Relaxed crystal structures

KC2PO4N4H6 (Fdd2), relaxed in r2SCAN:
{"group": "Fdd2", "cell": {"a": 10.408, "b": 12.635, "c": 11.039}, "sites": [["K", "8a", 0, 0, -0.0016], ["C", "16b", 0.0819, 0.1381, 0.7141], ["P", "8a", 0, 0, 0.3167], ["O", "16b", 0.017, 0.3603, 0.2792], ["O", "16b", 0.0314, 0.0997, 0.2499], ["N", "16b", 0.0995, 0.2995, 0.9493], ["N", "16b", 0.1225, 0.2287, 0.6582], ["H", "16b", 0.0303, 0.2952, 0.8854], ["H", "16b", 0.0686, 0.2933, 0.6813], ["H", "16b", 0.112, 0.481, 0.2314]]}

Li2PO2N (Cmc21), relaxed in r2SCAN:
{"group": "Cmc2_1", "cell": {"a": 9.014, "b": 5.384, "c": 4.701}, "sites": [["Li", "8b", 0.1663, 0.3415, 0], ["P", "4a", 0, 0.1552, 0.498], ["O", "8b", 0.1397, 0.3069, 0.4158], ["N", "4a", 0, 0.115, 0.8422]]}

B5O3N3 (P-62m), relaxed in r2SCAN:
{"group": "P-62m", "cell": {"a": 4.341, "c": 6.464}, "sites": [["N", "1a", 0, 0, 0], ["N", "2c", "1/3", "2/3", 0], ["B", "3f", 0.3325, 0, 0], ["B", "2d", "1/3", "2/3", 0.5], ["O", "3g", 0.3761, 0, 0.5]]}

B6O3N4 (P63/m), relaxed in r2SCAN:
{"group": "P6_3/m", "cell": {"a": 6.596, "c": 6.581}, "sites": [["N", "2d", "2/3", "1/3", 0.25], ["N", "6h", 0.9611, 0.1986, 0.25], ["B", "6h", 0.4804, 0.0938, 0.25], ["B", "6h", 0.7639, 0.9612, 0.25], ["O", "6h", 0.5396, 0.9225, 0.25]]}

B6O3N4 (P31m), relaxed in r2SCAN:
{"group": "P31m", "cell": {"a": 4.339, "c": 22.96}, "sites": [["B", "2b", "1/3", "2/3", 0], ["O", "3c", 0.3757, 0, -0.0001], ["N", "1a", 0, 0, 0.1407], ["N", "2b", "1/3", "2/3", 0.1407], ["B", "3c", 0.3325, 0, 0.1407], ["B", "2b", "1/3", "2/3", 0.2815], ["O", "3c", 0.3758, 0, 0.2814], ["N", "1a", 0, 0, 0.4222], ["N", "2b", "1/3", "2/3", 0.4222], ["B", "3c", 0.3325, 0, 0.4222], ["B", "2b", "1/3", "2/3", 0.563], ["O", "3c", 0.3757, 0, 0.563], ["N", "1a", 0, 0, 0.7043], ["N", "2b", "1/3", "2/3", 0.7032], ["B", "3c", 0.3329, 0, 0.7036], ["B", "3c", 0.3331, 0, 0.8553], ["N", "3c", 0.6665, 0, 0.8553]]}

B6O3N4 (P-62m), relaxed in r2SCAN:
{"group": "P-62m", "cell": {"a": 8.672, "c": 6.461}, "sites": [["N", "3f", 0.1666, 0, 0], ["N", "3f", 0.6667, 0, 0], ["N", "6j", 0.5001, 0.1666, 0], ["B", "3f", 0.3325, 0, 0], ["B", "3f", 0.8336, 0, 0], ["B", "6j", 0.8339, 0.5007, 0], ["B", "6k", 0.5222, 0.1644, 0.5], ["O", "6k", 0.8115, 0.5026, 0.5], ["O", "3g", 0.3743, 0, 0.5]]}

B10O9N4 (P-6), relaxed in r2SCAN:
{"group": "P-6", "cell": {"a": 8.683, "c": 12.453}, "sites": [["N", "3j", 0.1666, 0, 0], ["N", "3j", 0.6667, 0, 0], ["N", "3j", 0.5001, 0.1666, 0], ["N", "3j", 0.1666, 0.5001, 0], ["B", "3j", 0.3324, -0.0001, 0], ["B", "3j", 0.8336, 0, 0], ["B", "3j", 0.834, 0.5007, 0], ["B", "3j", 0.5006, 0.8339, 0], ["B", "6l", 0.5223, 0.1635, 0.2586], ["B", "6l", 0.1646, 0.5228, 0.2605], ["O", "6l", 0.8107, 0.5026, 0.2599], ["O", "6l", 0.5025, 0.811, 0.2611], ["O", "6l", 0.3753, -0.0001, 0.2574], ["B", "3k", 0.8114, 0.5039, 0.5], ["B", "3k", 0.1684, 0.1437, 0.5], ["O", "3k", 0.5228, 0.164, 0.5], ["O", "3k", 0.8309, 0.8556, 0.5], ["O", "3k", 0.9582, 0.6669, 0.5]]}

B10O9N4 (P-62m), relaxed in r2SCAN:
{"group": "P-62m", "cell": {"a": 8.679, "c": 12.85}, "sites": [["N", "3f", 0.1666, 0, 0], ["N", "3f", 0.6667, 0, 0], ["N", "6j", 0.5001, 0.1666, 0], ["B", "3f", 0.3324, 0, 0], ["B", "3f", 0.8336, 0, 0], ["B", "6j", 0.834, 0.5007, 0], ["B", "12l", 0.5215, 0.1642, 0.2505], ["O", "12l", 0.8116, 0.5021, 0.252], ["O", "6i", 0.3743, 0, 0.2489], ["B", "6k", 0.4794, 0.8359, 0.5], ["O", "6k", 0.1879, 0.4983, 0.5], ["O", "3g", 0.6265, 0, 0.5]]}

B10O9N4 (Amm2), relaxed in r2SCAN:
{"group": "Amm2", "cell": {"a": 12.539, "b": 15.055, "c": 8.677}, "sites": [["N", "2a", 0, 0, 0.1667], ["N", "2a", 0, 0, 0.6668], ["N", "4d", 0, 0.0833, 0.9168], ["N", "4d", 0, 0.3333, 0.6667], ["N", "4d", 0, 0.0833, 0.4169], ["N", "4d", 0, 0.1667, 0.6668], ["N", "4d", 0, 0.25, 0.9167], ["B", "2a", 0, 0, 0.3326], ["B", "2a", 0, 0, 0.8336], ["B", "4d", 0, 0.1662, 0.8339], ["B", "4d", 0, 0.4168, 0.5834], ["B", "4d", 0, 0.2503, 0.5838], ["B", "4d", 0, 0.1666, 0.3329], ["B", "4d", 0, 0.417, 0.0839], ["B", "8f", 0.2525, 0.082, 0.4368], ["B", "8f", 0.2627, 0.1786, 0.6523], ["B", "8f", 0.2619, 0.2623, 0.8983], ["O", "8f", 0.2686, 0.2506, 0.5551], ["O", "8f", 0.2523, 0.1539, 0.3391], ["O", "8f", 0.255, 0.4055, 0.0935], ["O", "4c", 0.2495, 0, 0.3718], ["O", "8f", 0.2654, 0.1883, 0.8083], ["B", "4e", 0.5, 0.0818, 0.0491], ["B", "4e", 0.5, 0.1781, 0.8333], ["B", "4e", 0.5, 0.2627, 0.5872], ["O", "4e", 0.5, 0.2507, 0.9299], ["O", "4e", 0.5, 0.1536, 0.1469], ["O", "4e", 0.5, 0.4058, 0.3924], ["O", "2b", 0.5, 0, 0.1145], ["O", "4e", 0.5, 0.1881, 0.6767]]}
